Relaxed structures from a DFT study of an N vacancy near the interface of pseudomorphic Al0.25Ga0.75N on GaN(0001)

They can include metastable forms and reference structures, such as a clean host or a free molecule. Learned potentials proposed many of the starting structures, and made any amorphous part.

A periodic cell (Al20Ga140N159, charge -2, net moment 1 μB), relaxed in HSE06:
319
Lattice="12.7344 0 0 0 11.0283 0 0 0 25.7721" pbc="T T T"
N 3.168 1.833 0.669
N 6.354 1.834 0.706
N 9.541 1.834 0.66
N 12.719 1.834 0.699
N 1.577 4.589 0.707
N 4.764 4.588 0.713
N 7.95 4.586 0.704
N 11.132 4.587 0.697
N 3.171 7.348 0.71
N 6.356 7.342 0.669
N 9.54 7.348 0.709
N 12.722 7.347 0.66
N 1.581 10.102 0.708
N 4.759 10.1 0.719
N 7.949 10.101 0.706
N 11.13 10.107 0.703
Ga 1.581 0.917 1.33
Ga 4.759 0.917 1.332
Ga 7.952 0.916 1.326
Ga 11.126 0.918 1.33
Ga 3.171 3.666 1.334
Ga 6.358 3.669 1.341
Ga 9.542 3.665 1.33
Ga 12.721 3.67 1.339
Ga 1.575 6.431 1.331
Ga 4.768 6.429 1.336
Ga 7.945 6.427 1.332
Ga 11.137 6.428 1.328
Ga 3.17 9.184 1.349
Ga 6.357 9.178 1.331
Ga 9.54 9.186 1.34
Ga 12.721 9.181 1.329
N 1.587 0.918 3.288
N 4.768 0.918 3.29
N 7.956 0.918 3.286
N 11.136 0.918 3.287
N 3.178 3.672 3.291
N 6.363 3.674 3.296
N 9.546 3.672 3.287
N 12.729 3.674 3.293
N 1.584 6.432 3.289
N 4.771 6.432 3.292
N 7.952 6.431 3.289
N 11.14 6.431 3.286
N 3.177 9.187 3.3
N 6.362 9.185 3.289
N 9.546 9.188 3.294
N 12.728 9.186 3.287
Ga 3.178 1.836 3.931
Ga 6.363 1.835 3.926
Ga 9.546 1.836 3.929
Ga 12.729 1.836 3.927
Ga 1.587 4.594 3.927
Ga 4.77 4.593 3.928
Ga 7.955 4.594 3.928
Ga 11.137 4.594 3.927
Ga 3.178 7.349 3.931
Ga 9.546 7.349 3.925
Ga 6.363 7.35 3.932
Ga 12.729 7.35 3.93
Ga 1.585 10.108 3.928
Ga 4.771 10.108 3.928
Ga 7.954 10.108 3.925
Ga 11.138 10.108 3.926
N 0.001 1.84 5.883
N 3.184 1.84 5.886
N 6.367 1.839 5.883
N 9.551 1.84 5.884
N 1.593 4.598 5.884
N 4.775 4.597 5.885
N 7.959 4.598 5.884
N 11.143 4.598 5.883
N 0.001 7.354 5.885
N 3.184 7.353 5.887
N 6.367 7.354 5.887
N 9.551 7.354 5.881
N 1.592 10.111 5.885
N 4.776 10.111 5.885
N 7.958 10.111 5.882
N 11.143 10.111 5.883
Ga 1.594 0.921 6.523
Ga 4.777 0.92 6.524
Ga 7.959 0.921 6.521
Ga 11.144 0.921 6.521
Ga 0.002 3.679 6.521
Ga 3.185 3.678 6.524
Ga 6.368 3.678 6.522
Ga 9.552 3.68 6.521
Ga 1.593 6.435 6.525
Ga 4.776 6.435 6.526
Ga 7.96 6.436 6.523
Ga 11.143 6.437 6.522
Ga 0.001 9.193 6.522
Ga 3.185 9.192 6.526
Ga 6.368 9.193 6.524
Ga 9.551 9.192 6.52
N 1.602 0.923 8.478
N 4.784 0.923 8.479
N 7.966 0.924 8.476
N 11.152 0.924 8.476
N 0.009 3.683 8.478
N 3.192 3.681 8.48
N 6.373 3.681 8.479
N 9.558 3.685 8.476
N 1.6 6.438 8.481
N 4.783 6.438 8.482
N 7.965 6.441 8.478
N 11.149 6.442 8.476
N 0.009 9.195 8.477
N 3.192 9.195 8.484
N 6.373 9.196 8.479
N 9.556 9.195 8.477
Ga 0.011 1.844 9.112
Ga 3.194 1.843 9.119
Ga 6.375 1.843 9.117
Ga 9.559 1.845 9.11
Ga 1.603 4.601 9.12
Ga 4.783 4.601 9.123
Ga 7.964 4.604 9.115
Ga 11.151 4.605 9.112
Ga 0.008 7.358 9.117
Ga 3.192 7.356 9.123
Ga 6.374 7.359 9.122
Ga 9.556 7.358 9.12
Ga 1.599 10.115 9.119
Ga 4.785 10.116 9.124
Ga 7.965 10.115 9.117
Ga 11.15 10.112 9.113
N 0.021 1.847 11.065
N 3.202 1.846 11.073
N 6.38 1.844 11.07
N 9.567 1.851 11.061
N 1.61 4.605 11.076
N 4.788 4.604 11.079
N 7.966 4.611 11.068
N 11.158 4.614 11.066
N 0.012 7.362 11.071
N 3.197 7.356 11.08
N 6.377 7.364 11.076
N 9.559 7.362 11.077
N 1.602 10.118 11.076
N 4.791 10.12 11.081
N 7.967 10.12 11.07
N 11.155 10.112 11.066
Ga 1.612 0.929 11.714
Ga 4.794 0.929 11.725
Ga 7.975 0.93 11.708
Ga 11.163 0.925 11.692
Ga 0.013 3.687 11.699
Ga 3.2 3.682 11.721
Ga 6.382 3.68 11.711
Ga 9.563 3.696 11.693
Ga 1.601 6.443 11.718
Ga 4.791 6.44 11.724
Ga 7.968 6.445 11.722
Ga 11.153 6.45 11.718
Ga 0.011 9.198 11.716
Ga 3.197 9.198 11.709
Ga 6.382 9.2 11.728
Ga 9.557 9.203 11.711
N 11.154 0.938 13.636
N 0.018 3.691 13.645
N 9.569 3.682 13.637
N 1.65 0.946 13.672
N 4.777 0.946 13.683
N 8.022 0.956 13.655
N 3.206 3.651 13.681
N 6.389 3.675 13.658
N 1.575 6.461 13.679
N 4.824 6.454 13.685
N 7.942 6.466 13.682
N 11.182 6.477 13.677
N 0.013 9.168 13.675
N 3.198 9.196 13.655
N 6.389 9.173 13.687
N 9.555 9.212 13.658
Al 9.599 1.869 14.21
Al 3.213 1.845 14.283
Ga 6.414 1.837 14.329
Ga 0.024 1.852 14.283
Ga 1.61 4.603 14.294
Ga 4.807 4.593 14.312
Ga 7.973 4.604 14.295
Ga 11.161 4.616 14.285
Al 0.013 7.367 14.281
Ga 3.201 7.359 14.299
Al 6.383 7.368 14.289
Ga 9.557 7.382 14.309
Ga 1.608 10.118 14.294
Ga 4.79 10.117 14.303
Ga 11.149 10.122 14.292
Ga 7.976 10.152 14.332
N 9.694 1.927 16.042
N 3.217 1.84 16.172
N 0.05 1.892 16.235
N 1.588 4.588 16.248
N 11.208 4.627 16.238
N 0.013 7.373 16.174
N 6.376 7.363 16.178
N 11.111 10.107 16.249
N 6.429 1.849 16.276
N 4.843 4.563 16.27
N 7.942 4.584 16.252
N 3.199 7.383 16.255
N 9.548 7.427 16.27
N 1.63 10.098 16.25
N 4.746 10.091 16.251
N 7.989 10.161 16.281
Ga 11.169 0.952 16.815
Al 0.018 3.694 16.837
Ga 9.589 3.694 16.817
Ga 1.629 0.932 16.85
Ga 4.809 0.922 16.861
Al 6.407 3.629 16.886
Ga 3.207 3.664 16.855
Ga 1.591 6.445 16.852
Ga 4.802 6.428 16.861
Ga 7.955 6.444 16.859
Ga 11.152 6.475 16.854
Al 3.189 9.188 16.852
Ga 6.382 9.205 16.864
Al 9.52 9.249 16.885
Ga 12.731 9.201 16.852
Ga 8.169 1.05 17.015
N 0.001 3.693 18.731
N 3.144 9.159 18.742
N 1.612 0.934 18.808
N 4.67 0.898 18.803
N 11.15 0.947 18.776
N 6.401 3.534 18.783
N 3.178 3.622 18.813
N 9.583 3.69 18.778
N 4.799 6.389 18.819
N 7.908 6.431 18.815
N 1.541 6.45 18.81
N 11.148 6.5 18.811
N 6.29 9.085 18.805
N 12.698 9.163 18.809
N 9.436 9.283 18.781
Al 9.543 1.847 19.217
Al 3.166 1.824 19.413
Ga 0.001 1.858 19.401
Ga 4.811 4.511 19.415
Ga 1.588 4.59 19.407
Ga 7.947 4.552 19.402
Ga 11.153 4.627 19.4
Ga 3.179 7.33 19.409
Al 6.344 7.316 19.415
Ga 9.499 7.412 19.409
Al 12.717 7.367 19.408
Ga 1.572 10.101 19.406
Ga 4.728 10.076 19.409
Ga 11.083 10.124 19.399
Ga 6.405 1.565 19.484
Ga 7.737 10.258 19.488
N 9.489 1.807 21.178
N 3.155 1.825 21.307
N 6.345 7.33 21.308
N 12.717 7.347 21.3
N 6.32 1.867 21.45
N 12.708 1.872 21.362
N 1.546 4.568 21.368
N 4.79 4.559 21.376
N 7.908 4.563 21.366
N 11.16 4.568 21.36
N 3.166 7.375 21.371
N 9.532 7.379 21.371
N 1.601 10.082 21.369
N 4.714 10.072 21.379
N 11.085 10.083 21.363
N 7.96 10.049 21.453
Ga 11.086 0.923 21.921
Ga 9.527 3.633 21.921
Ga 1.57 0.915 21.967
Ga 4.733 0.904 21.991
Ga 7.932 0.901 21.965
Ga 3.168 3.653 21.971
Al 6.348 3.663 21.977
Al 12.717 3.67 21.963
Ga 1.566 6.429 21.967
Ga 4.763 6.417 21.969
Ga 7.936 6.422 21.966
Ga 11.129 6.429 21.961
Al 3.159 9.177 21.971
Ga 6.333 9.156 21.992
Al 9.529 9.175 21.976
Ga 12.708 9.18 21.963
N 1.604 0.93 23.927
N 4.714 0.923 23.949
N 7.982 0.932 23.933
N 11.082 0.936 23.896
N 3.167 3.627 23.931
N 9.537 3.618 23.896
N 6.352 3.675 23.876
N 12.72 3.669 23.858
N 1.54 6.444 23.926
N 4.791 6.442 23.93
N 7.911 6.443 23.928
N 11.162 6.443 23.922
N 6.34 9.134 23.949
N 12.716 9.144 23.924
N 3.161 9.179 23.867
N 9.543 9.177 23.874
Al 3.162 1.829 24.542
Ga 6.351 1.834 24.519
Al 9.534 1.83 24.531
Ga 12.709 1.834 24.513
Ga 1.571 4.584 24.526
Ga 4.764 4.583 24.532
Ga 7.946 4.58 24.518
Ga 11.127 4.58 24.511
Ga 3.167 7.347 24.528
Al 6.351 7.337 24.542
Ga 9.537 7.347 24.527
Al 12.717 7.345 24.532
Ga 1.577 10.098 24.526
Ga 4.748 10.093 24.539
Ga 7.948 10.096 24.517
Ga 11.121 10.106 24.518

A periodic cell (Al40Ga280N319, charge +3), relaxed in HSE06:
639
Lattice="12.7344 11.0283 0 -12.7344 11.0283 0 0 0 25.7721" pbc="T T T"
N 0 1.84 0.712
N -4.779 4.595 0.712
N -1.591 4.595 0.712
N 1.59 4.594 0.713
N 4.776 4.593 0.718
N -6.368 7.353 0.673
N -3.185 7.355 0.717
N -0.002 7.353 0.67
N 3.183 7.354 0.713
N 6.366 7.351 0.67
N -11.141 10.108 0.714
N -7.962 10.108 0.723
N -4.775 10.111 0.716
N -1.595 10.108 0.721
N 1.592 10.108 0.715
N 4.772 10.108 0.711
N 7.96 10.108 0.711
N 11.14 10.108 0.712
N -9.551 12.866 0.674
N -6.366 12.867 0.716
N -3.188 12.864 0.671
N -0.003 12.869 0.718
N 3.181 12.866 0.668
N 6.366 12.869 0.711
N 9.55 12.867 0.666
N -4.779 15.622 0.721
N -1.592 15.621 0.718
N 1.588 15.622 0.713
N 4.776 15.623 0.712
N -3.185 18.382 0.714
N -0.002 18.38 0.669
N 3.182 18.383 0.714
Ga -3.185 3.67 1.341
Ga 3.18 3.671 1.348
Ga -4.782 6.433 1.347
Ga -1.587 6.435 1.345
Ga 1.586 6.436 1.343
Ga 4.779 6.438 1.345
Ga 0.002 9.183 1.348
Ga 6.366 9.186 1.341
Ga -11.141 11.95 1.345
Ga 1.598 11.95 1.345
Ga 4.77 11.95 1.34
Ga 7.963 11.95 1.339
Ga 11.135 11.95 1.34
Ga 3.183 14.698 1.342
Ga -4.782 17.468 1.347
Ga -1.588 17.466 1.345
Ga 1.585 17.464 1.343
Ga 4.778 17.463 1.345
Ga -0.003 20.213 1.342
Ga -0.002 3.676 1.355
Ga -9.556 9.188 1.361
Ga -6.369 9.183 1.351
Ga -3.185 9.189 1.363
Ga 3.184 9.191 1.355
Ga 9.549 9.192 1.354
Ga -7.967 11.951 1.351
Ga -4.772 11.95 1.355
Ga -1.597 11.951 1.35
Ga -6.369 14.705 1.363
Ga -3.184 14.699 1.35
Ga 0.001 14.705 1.361
Ga 6.366 14.703 1.353
N -3.185 3.674 3.293
N -0.001 3.677 3.302
N 3.183 3.674 3.299
N -4.778 6.435 3.298
N -1.592 6.435 3.297
N 1.589 6.434 3.295
N 4.776 6.434 3.297
N -9.552 9.191 3.307
N -6.367 9.189 3.301
N -3.186 9.191 3.308
N -0.002 9.189 3.299
N 3.182 9.19 3.303
N 6.366 9.188 3.294
N 9.55 9.19 3.302
N -11.141 11.949 3.297
N -7.961 11.949 3.301
N -4.775 11.948 3.303
N -1.596 11.949 3.3
N 1.592 11.948 3.297
N 4.772 11.948 3.293
N 7.96 11.948 3.292
N 11.14 11.949 3.293
N -6.368 14.703 3.308
N -3.185 14.701 3.3
N -0.002 14.704 3.307
N 3.182 14.703 3.294
N 6.366 14.705 3.301
N -4.778 17.462 3.298
N -1.591 17.462 3.297
N 1.589 17.462 3.295
N 4.776 17.463 3.297
N -0.001 20.216 3.295
Ga -0.002 1.837 3.933
Ga -4.776 4.594 3.934
Ga -1.595 4.595 3.933
Ga 1.59 4.596 3.935
Ga 4.773 4.596 3.938
Ga -6.369 7.351 3.941
Ga -3.185 7.35 3.937
Ga -0.001 7.351 3.938
Ga 3.182 7.352 3.934
Ga 6.366 7.354 3.938
Ga -11.146 10.11 3.935
Ga -7.96 10.11 3.94
Ga -4.777 10.109 3.943
Ga -1.592 10.11 3.939
Ga 1.591 10.11 3.935
Ga 4.776 10.11 3.932
Ga 7.957 10.111 3.932
Ga 11.142 10.11 3.932
Ga -9.553 12.867 3.941
Ga -6.369 12.866 3.943
Ga -3.184 12.867 3.946
Ga 0 12.865 3.938
Ga 3.184 12.866 3.936
Ga 6.366 12.865 3.931
Ga 9.549 12.866 3.934
Ga -4.776 15.625 3.939
Ga -1.594 15.625 3.938
Ga 1.593 15.624 3.935
Ga 4.774 15.623 3.933
Ga -3.185 18.381 3.935
Ga -0.001 18.381 3.937
Ga 3.182 18.379 3.935
N -0.001 1.838 5.888
N -4.776 4.595 5.888
N -1.593 4.595 5.888
N 1.591 4.596 5.889
N 4.775 4.595 5.893
N -6.368 7.353 5.894
N -3.185 7.353 5.892
N -0.001 7.352 5.891
N 3.182 7.352 5.889
N 6.366 7.353 5.891
N -11.144 10.11 5.889
N -7.959 10.11 5.895
N -4.777 10.111 5.898
N -1.594 10.11 5.895
N 1.59 10.109 5.889
N 4.774 10.11 5.887
N 7.957 10.11 5.886
N 11.142 10.11 5.887
N -9.551 12.866 5.894
N -6.367 12.866 5.898
N -3.186 12.866 5.899
N -0.002 12.865 5.892
N 3.182 12.866 5.889
N 6.366 12.866 5.886
N 9.55 12.866 5.888
N -4.776 15.623 5.895
N -1.594 15.623 5.892
N 1.591 15.624 5.889
N 4.774 15.624 5.888
N -3.185 18.38 5.889
N -0.001 18.38 5.89
N 3.182 18.38 5.89
Ga -3.185 3.676 6.522
Ga -0.002 3.676 6.522
Ga 3.181 3.677 6.524
Ga -4.776 6.431 6.523
Ga -1.593 6.432 6.523
Ga 1.591 6.433 6.523
Ga 4.774 6.435 6.523
Ga -9.554 9.189 6.523
Ga -6.368 9.19 6.529
Ga -3.185 9.189 6.529
Ga 0 9.19 6.524
Ga 3.184 9.191 6.522
Ga 6.366 9.192 6.522
Ga 9.549 9.192 6.522
Ga -11.146 11.947 6.523
Ga -7.961 11.948 6.529
Ga -4.777 11.947 6.532
Ga -1.592 11.948 6.529
Ga 1.592 11.947 6.523
Ga 4.775 11.947 6.521
Ga 7.957 11.947 6.521
Ga 11.141 11.947 6.521
Ga -6.369 14.705 6.528
Ga -3.184 14.705 6.529
Ga 0 14.705 6.523
Ga 3.183 14.704 6.522
Ga 6.366 14.703 6.521
Ga -4.776 17.464 6.523
Ga -1.593 17.463 6.523
Ga 1.59 17.461 6.523
Ga 4.773 17.46 6.523
Ga -0.002 20.219 6.522
N -3.185 3.676 8.478
N -0.001 3.676 8.481
N 3.181 3.677 8.481
N -4.776 6.432 8.48
N -1.593 6.433 8.48
N 1.591 6.433 8.48
N 4.774 6.434 8.48
N -9.553 9.19 8.483
N -6.367 9.191 8.489
N -3.186 9.191 8.492
N 0 9.19 8.481
N 3.183 9.191 8.481
N 6.366 9.191 8.478
N 9.549 9.191 8.48
N -11.145 11.947 8.48
N -7.959 11.949 8.489
N -4.777 11.947 8.495
N -1.594 11.949 8.489
N 1.591 11.947 8.48
N 4.775 11.947 8.478
N 7.958 11.947 8.477
N 11.141 11.947 8.478
N -6.369 14.703 8.492
N -3.184 14.703 8.489
N 0 14.705 8.483
N 3.183 14.704 8.479
N 6.366 14.704 8.48
N -4.776 17.463 8.481
N -1.593 17.462 8.48
N 1.591 17.461 8.48
N 4.773 17.461 8.48
N -0.002 20.219 8.479
Ga -0.004 1.837 9.11
Ga -4.775 4.593 9.111
Ga -1.595 4.594 9.111
Ga 1.589 4.597 9.111
Ga 4.769 4.599 9.11
Ga -6.369 7.347 9.107
Ga -3.184 7.346 9.11
Ga -0.001 7.351 9.109
Ga 3.182 7.352 9.111
Ga 6.366 7.355 9.108
Ga -11.147 10.11 9.111
Ga -7.963 10.108 9.109
Ga -4.778 10.109 9.119
Ga -1.588 10.108 9.11
Ga 1.592 10.11 9.111
Ga 4.776 10.111 9.11
Ga 7.957 10.111 9.11
Ga 11.142 10.111 9.11
Ga -9.557 12.868 9.107
Ga -6.369 12.866 9.119
Ga -3.184 12.867 9.117
Ga 0.004 12.867 9.11
Ga 3.185 12.866 9.108
Ga 6.367 12.864 9.11
Ga 9.549 12.866 9.108
Ga -4.775 15.629 9.11
Ga -1.59 15.627 9.11
Ga 1.594 15.625 9.111
Ga 4.774 15.622 9.111
Ga -3.184 18.382 9.111
Ga -0.001 18.382 9.108
Ga 3.182 18.378 9.111
N -0.003 1.836 11.071
N -4.774 4.595 11.072
N -1.596 4.595 11.072
N 1.592 4.597 11.072
N 4.768 4.6 11.073
N -6.369 7.347 11.067
N -3.184 7.345 11.073
N -0.001 7.351 11.068
N 3.181 7.351 11.072
N 6.365 7.354 11.067
N -11.147 10.111 11.072
N -7.962 10.108 11.074
N -4.779 10.112 11.097
N -1.587 10.109 11.074
N 1.59 10.111 11.072
N 4.777 10.111 11.07
N 7.955 10.111 11.07
N 11.143 10.111 11.07
N -9.557 12.869 11.067
N -6.367 12.863 11.097
N -3.186 12.866 11.092
N 0.003 12.866 11.072
N 3.185 12.866 11.066
N 6.367 12.863 11.07
N 9.549 12.866 11.065
N -4.774 15.63 11.074
N -1.591 15.628 11.073
N 1.595 15.625 11.072
N 4.772 15.623 11.071
N -3.184 18.38 11.072
N 0 18.382 11.066
N 3.182 18.377 11.072
Ga -3.185 3.671 11.702
Ga -0.002 3.675 11.691
Ga 3.178 3.677 11.702
Ga -4.778 6.428 11.702
Ga -1.588 6.429 11.702
Ga 1.59 6.434 11.702
Ga 4.775 6.441 11.702
Ga -9.56 9.186 11.689
Ga -6.38 9.177 11.689
Ga -3.173 9.18 11.68
Ga 0.006 9.184 11.701
Ga 3.186 9.192 11.69
Ga 6.367 9.192 11.703
Ga 9.549 9.194 11.691
Ga -11.149 11.948 11.701
Ga -7.977 11.944 11.689
Ga -4.773 11.949 11.707
Ga -1.58 11.945 11.693
Ga 1.599 11.948 11.701
Ga 4.775 11.948 11.702
Ga 7.96 11.949 11.702
Ga 11.137 11.949 11.702
Ga -6.371 14.72 11.68
Ga -3.181 14.717 11.693
Ga 0.003 14.707 11.69
Ga 3.184 14.701 11.701
Ga 6.367 14.701 11.691
Ga -4.778 17.472 11.701
Ga -1.59 17.469 11.701
Ga 1.588 17.462 11.702
Ga 4.773 17.457 11.701
Ga -0.004 20.218 11.702
N 0 3.675 13.644
N -9.556 9.188 13.645
N -3.17 9.177 13.642
N 3.184 9.192 13.644
N 9.549 9.193 13.643
N -6.372 14.724 13.642
N 0.001 14.706 13.646
N 6.367 14.703 13.644
N -3.185 3.64 13.668
N 3.182 3.643 13.671
N -4.806 6.449 13.671
N -1.559 6.446 13.67
N 1.562 6.451 13.669
N 4.804 6.457 13.67
N -6.383 9.142 13.666
N 0.002 9.154 13.67
N 6.367 9.158 13.668
N -11.12 11.964 13.669
N -8.009 11.959 13.666
N -1.605 11.961 13.666
N 1.627 11.963 13.669
N 4.747 11.964 13.667
N 7.988 11.965 13.667
N 11.109 11.965 13.667
N -3.179 14.687 13.666
N 3.182 14.668 13.668
N -4.806 17.483 13.67
N -1.562 17.486 13.669
N 1.559 17.479 13.668
N 4.8 17.473 13.669
N -0.003 20.186 13.667
N -4.747 11.964 13.753
Ga -4.776 10.04 14.21
Ga -6.428 12.901 14.21
Al -3.132 12.897 14.211
Ga -0.01 1.839 14.276
Ga -4.778 4.586 14.278
Ga -1.592 4.587 14.277
Ga 1.584 4.596 14.277
Ga 4.762 4.611 14.276
Al -6.375 7.332 14.262
Ga -3.178 7.333 14.276
Al 0.002 7.349 14.264
Ga 3.18 7.359 14.276
Al 6.366 7.36 14.264
Ga -11.149 10.108 14.276
Ga -7.976 10.1 14.27
Ga -1.581 10.104 14.272
Ga 1.599 10.108 14.276
Ga 4.776 10.111 14.278
Ga 7.959 10.112 14.278
Ga 11.138 10.111 14.278
Al -9.573 12.871 14.262
Ga 0.02 12.873 14.273
Al 3.19 12.866 14.263
Ga 6.368 12.866 14.278
Al 9.548 12.865 14.265
Ga -4.775 15.638 14.272
Ga -1.578 15.639 14.273
Ga 1.596 15.625 14.277
Ga 4.776 15.615 14.276
Ga -3.184 18.391 14.276
Al 0.001 18.386 14.263
Ga 3.179 18.378 14.276
N -0.005 1.873 16.237
N -4.807 4.577 16.241
N -1.563 4.575 16.239
N 1.56 4.578 16.241
N 4.804 4.579 16.243
N -6.37 7.348 16.166
N -3.184 7.386 16.244
N -0.001 7.353 16.165
N 3.181 7.389 16.239
N 6.368 7.353 16.165
N -11.113 10.092 16.239
N -7.991 10.092 16.244
N -4.75 10.071 16.238
N -1.624 10.094 16.244
N 1.621 10.091 16.239
N 4.745 10.092 16.239
N 7.988 10.093 16.239
N 11.111 10.093 16.239
N -9.556 12.868 16.166
N -6.388 12.909 16.238
N -3.155 12.884 16.155
N 0.005 12.903 16.242
N 3.187 12.866 16.162
N 6.368 12.901 16.239
N 9.548 12.867 16.163
N -4.805 15.605 16.244
N -1.558 15.611 16.242
N 1.563 15.607 16.241
N 4.805 15.602 16.238
N -3.186 18.417 16.24
N 0.002 18.384 16.162
N 3.182 18.416 16.24
Ga -4.775 11.948 16.29
Ga -3.185 3.664 16.839
Al -0.003 3.674 16.834
Ga 3.175 3.674 16.834
Ga -4.783 6.426 16.835
Ga -1.578 6.428 16.83
Ga 1.587 6.437 16.838
Ga 4.78 6.45 16.83
Al -9.564 9.184 16.835
Ga -6.39 9.164 16.818
Al -3.169 9.18 16.819
Ga 0.01 9.176 16.838
Al 3.187 9.192 16.834
Ga 6.368 9.189 16.84
Al 9.548 9.197 16.835
Ga -11.154 11.948 16.832
Ga -7.994 11.942 16.817
Ga -1.571 11.943 16.821
Ga 1.615 11.947 16.828
Ga 4.774 11.951 16.839
Ga 7.965 11.952 16.84
Ga 11.129 11.951 16.839
Al -6.369 14.724 16.819
Ga -3.178 14.725 16.821
Al 0.007 14.709 16.83
Ga 3.185 14.693 16.837
Al 6.366 14.7 16.835
Ga -4.783 17.48 16.838
Ga -1.583 17.482 16.829
Ga 1.582 17.466 16.837
Ga 4.77 17.452 16.832
Ga -0.006 20.214 16.838
N 0.002 3.672 18.73
N -9.552 9.191 18.733
N -3.17 9.19 18.726
N 3.185 9.192 18.729
N 9.547 9.194 18.73
N -6.36 14.717 18.726
N -0.002 14.704 18.733
N 6.365 14.705 18.731
N -3.184 3.64 18.8
N 3.187 3.637 18.802
N -1.545 6.442 18.793
N -4.81 6.456 18.802
N 1.563 6.453 18.799
N 4.808 6.47 18.793
N -6.394 9.132 18.792
N -0.003 9.154 18.802
N 6.369 9.155 18.799
N -11.134 11.958 18.793
N -8.023 11.954 18.792
N -1.596 11.957 18.79
N 1.647 11.955 18.792
N 4.75 11.964 18.798
N 7.991 11.968 18.799
N 11.102 11.966 18.798
N -3.178 14.696 18.79
N 3.179 14.66 18.798
N -4.809 17.477 18.802
N -1.559 17.507 18.792
N 1.553 17.481 18.799
N 4.786 17.464 18.794
N -0.003 20.187 18.798
Ga -0.022 1.844 19.407
Ga -4.784 4.575 19.409
Ga -1.582 4.574 19.408
Ga 1.572 4.597 19.409
Ga 4.735 4.656 19.412
Al -6.403 7.284 19.407
Ga -3.153 7.286 19.412
Al 0.009 7.349 19.407
Ga 3.177 7.373 19.408
Al 6.37 7.366 19.407
Ga -11.15 10.102 19.409
Ga -7.995 10.089 19.432
Ga -1.574 10.097 19.431
Ga 1.609 10.098 19.409
Ga 4.773 10.108 19.407
Ga 7.964 10.112 19.407
Ga 11.13 10.109 19.407
Al -9.628 12.87 19.407
Ga 0.089 12.882 19.409
Al 3.203 12.863 19.406
Ga 6.371 12.871 19.407
Al 9.546 12.865 19.405
Ga -4.778 15.647 19.431
Ga 1.599 15.627 19.409
Ga 4.776 15.601 19.407
Ga -1.536 15.694 19.409
Ga -3.188 18.406 19.409
Al 0.005 18.397 19.406
Ga 3.171 18.382 19.409
Ga -4.772 9.674 19.541
Ga -6.742 13.087 19.541
Al -2.776 13.102 19.553
N -6.369 7.356 21.29
N -0.001 7.351 21.294
N 6.366 7.352 21.294
N -9.548 12.864 21.29
N -3.179 12.869 21.301
N 3.182 12.866 21.293
N 9.549 12.868 21.294
N -0.001 18.381 21.294
N -0.002 1.876 21.363
N -4.809 4.579 21.363
N -1.56 4.577 21.362
N 1.56 4.575 21.363
N 4.81 4.574 21.36
N -3.185 7.394 21.359
N 3.183 7.389 21.363
N -11.112 10.091 21.364
N -7.995 10.089 21.373
N -4.745 10.083 21.369
N -1.623 10.09 21.372
N 1.623 10.091 21.364
N 4.742 10.091 21.363
N 7.99 10.091 21.363
N 11.109 10.092 21.363
N -6.374 12.906 21.369
N -0.005 12.903 21.359
N 6.366 12.905 21.363
N -4.808 15.607 21.372
N -1.563 15.602 21.359
N 1.557 15.604 21.362
N 4.806 15.604 21.363
N -3.184 18.418 21.364
N 3.182 18.417 21.363
Ga -3.185 3.664 21.975
Al -0.002 3.675 21.976
Ga 3.175 3.67 21.982
Ga -4.785 6.428 21.981
Ga -1.576 6.429 21.981
Ga 1.586 6.436 21.977
Ga 4.782 6.45 21.981
Al -9.569 9.181 21.983
Ga -6.407 9.159 22.016
Al -3.152 9.173 22.009
Ga 0.016 9.171 21.984
Al 3.188 9.191 21.976
Ga 6.367 9.188 21.974
Al 9.549 9.197 21.975
Ga -11.15 11.949 21.98
Ga -8.007 11.929 22.016
Ga -1.565 11.928 22.015
Ga 1.613 11.947 21.982
Ga -4.766 11.953 21.971
Ga 4.771 11.951 21.974
Ga 7.965 11.953 21.974
Ga 11.129 11.952 21.975
Al -6.366 14.741 22.009
Ga -3.187 14.738 22.015
Al 0.005 14.708 21.981
Ga 3.184 14.693 21.977
Al 6.366 14.701 21.975
Ga -4.785 17.487 21.983
Ga -1.584 17.48 21.982
Ga 1.58 17.465 21.977
Ga 4.772 17.455 21.98
Ga -0.007 20.212 21.976
N -3.185 3.638 23.926
N 3.184 3.635 23.927
N 0 3.677 23.864
N -4.811 6.456 23.927
N -1.56 6.455 23.928
N 1.556 6.453 23.927
N 4.809 6.451 23.928
N 6.366 9.15 23.926
N -9.551 9.191 23.868
N -6.369 9.152 23.941
N -3.185 9.192 23.877
N -0.002 9.151 23.93
N 3.182 9.19 23.864
N 9.55 9.189 23.864
N -11.108 11.968 23.927
N -7.994 11.966 23.941
N -4.743 11.967 23.904
N -1.627 11.966 23.939
N 1.623 11.967 23.928
N 4.739 11.967 23.926
N 7.992 11.967 23.925
N 11.108 11.967 23.926
N -6.367 14.704 23.877
N -3.186 14.665 23.939
N -0.003 14.703 23.865
N 3.181 14.665 23.926
N 6.366 14.706 23.864
N -4.811 17.48 23.93
N -1.559 17.479 23.928
N 1.556 17.481 23.927
N 4.809 17.483 23.927
N -0.001 20.179 23.927
Ga -0.005 1.844 24.538
Ga -4.781 4.588 24.538
Ga -1.589 4.59 24.538
Ga 1.583 4.593 24.539
Ga 4.772 4.597 24.548
Ga -3.185 7.349 24.548
Al 0 7.35 24.549
Ga 3.181 7.359 24.539
Al 6.365 7.356 24.549
Ga -11.143 10.107 24.541
Ga 1.599 10.106 24.542
Ga 4.771 10.108 24.536
Ga 7.962 10.108 24.535
Ga 11.135 10.108 24.536
Ga 0.007 12.876 24.549
Al 3.185 12.867 24.546
Ga 6.367 12.871 24.535
Al 9.549 12.866 24.543
Ga -1.58 15.626 24.549
Ga 1.589 15.622 24.539
Ga 4.78 15.618 24.538
Ga -3.184 18.391 24.541
Al 0 18.382 24.547
Ga 3.181 18.383 24.541
Al -6.369 7.344 24.556
Ga -7.974 10.101 24.558
Ga -4.771 10.105 24.551
Ga -1.59 10.101 24.556
Al -9.56 12.87 24.556
Ga -6.369 12.873 24.551
Al -3.184 12.867 24.556
Ga -4.782 15.63 24.556
